Relaxed structures: C2/c Ta2O5(100) on P41212 SiO2(101)

3 cells of Ta2O5(100) on 2 of SiO2(101), with [010] along [010]; the film is strained by +2.4% and +2.3% in the plane and −1.6% along its normal. The learned potential PET-MAD placed the film on the substrate, for up to three pairs of terminations. DFT then relaxed up to 6 Å on each side of the interface, with the rest of the substrate held and the rest of the film rigid, and the same atoms of each slab alone.

The strained slab of C2/c Ta2O5(100) alone (90 O and 36 Ta atoms), relaxed in r2SCAN+rVV10:
126
Lattice="4.9536 0 0 0 16.9154 0 0 0 30.72" pbc="T T F"
O 3.792 1.052 6.709
O 3.84 3.872 6.708
O 3.793 6.691 6.709
O 3.84 9.511 6.708
O 3.793 12.33 6.709
O 3.84 15.149 6.708
O 1.317 1.096 7.431
Ta 2.687 2.485 7.43
O 1.362 3.916 7.432
Ta 4.946 5.305 7.431
O 1.317 6.735 7.431
Ta 2.687 8.124 7.43
O 1.363 9.555 7.432
Ta 4.946 10.943 7.431
O 1.317 12.374 7.431
Ta 2.687 13.762 7.43
O 1.361 15.193 7.432
Ta 4.946 16.581 7.431
O 3.237 2.444 9.235
O 4.397 5.263 9.236
O 3.238 8.082 9.235
O 4.398 10.902 9.236
O 3.237 13.721 9.235
O 4.397 16.54 9.236
O 1.59 0.598 10.604
O 1.093 3.417 10.602
O 1.59 6.237 10.603
O 1.093 9.056 10.602
O 1.59 11.875 10.603
O 1.093 14.694 10.602
Ta 2.573 2.095 10.982
Ta 0.11 4.914 10.982
Ta 2.573 7.733 10.983
Ta 0.11 10.552 10.982
Ta 2.573 13.372 10.982
Ta 0.11 16.191 10.982
O 4.151 1.136 11.752
O 3.486 3.955 11.751
O 4.151 6.774 11.752
O 3.486 9.594 11.751
O 4.151 12.413 11.752
O 3.486 15.232 11.751
O 1.676 2.257 12.865
O 1.007 5.074 12.867
O 1.676 7.896 12.865
O 1.007 10.712 12.867
O 1.676 13.534 12.865
O 1.007 16.351 12.867
Ta 0.107 1.315 13.639
Ta 2.578 4.134 13.64
Ta 0.107 6.954 13.639
Ta 2.578 9.773 13.64
Ta 0.107 12.592 13.639
Ta 2.578 15.411 13.64
O 4.063 2.793 14.028
O 3.578 5.61 14.028
O 4.063 8.432 14.028
O 3.578 11.249 14.028
O 4.063 14.07 14.028
O 3.578 16.887 14.028
O 0.824 0.886 15.364
O 1.863 3.702 15.364
O 0.824 6.524 15.364
O 1.863 9.34 15.364
O 0.824 12.163 15.364
O 1.863 14.979 15.364
O 3.58 1.795 16.702
O 4.061 4.612 16.699
O 3.58 7.434 16.702
O 4.061 10.251 16.699
O 3.58 13.072 16.702
O 4.061 15.889 16.699
Ta 0.107 0.451 17.086
Ta 2.577 3.27 17.087
Ta 0.107 6.09 17.086
Ta 2.577 8.908 17.087
Ta 0.107 11.728 17.086
Ta 2.577 14.547 17.087
O 1.007 2.33 17.863
O 1.675 5.146 17.864
O 1.007 7.968 17.863
O 1.675 10.784 17.864
O 1.007 13.607 17.863
O 1.675 16.423 17.864
O 4.153 0.636 18.966
O 3.484 3.452 18.967
O 4.153 6.274 18.966
O 3.484 9.091 18.967
O 4.153 11.913 18.966
O 3.484 14.729 18.967
Ta 0.113 2.509 19.736
Ta 2.572 5.328 19.736
Ta 0.113 8.148 19.736
Ta 2.572 10.966 19.736
Ta 0.113 13.786 19.736
Ta 2.572 16.605 19.736
O 1.594 1.18 20.127
O 1.09 4 20.129
O 1.594 6.818 20.127
O 1.09 9.638 20.129
O 1.594 12.457 20.127
O 1.09 15.277 20.129
O 4.405 2.134 21.482
O 3.23 4.953 21.484
O 4.405 7.772 21.482
O 3.23 10.591 21.484
O 4.405 13.411 21.482
O 3.23 16.23 21.484
O 1.316 0.667 23.327
Ta 4.946 2.102 23.289
O 1.358 3.486 23.323
Ta 2.683 4.921 23.29
O 1.316 6.306 23.327
Ta 4.946 7.74 23.289
O 1.358 9.125 23.323
Ta 2.683 10.56 23.29
O 1.316 11.944 23.327
Ta 4.946 13.379 23.289
O 1.358 14.763 23.323
Ta 2.683 16.198 23.29
O 3.793 0.71 24.013
O 3.836 3.529 24.014
O 3.793 6.348 24.013
O 3.836 9.168 24.014
O 3.793 11.986 24.013
O 3.836 14.806 24.014
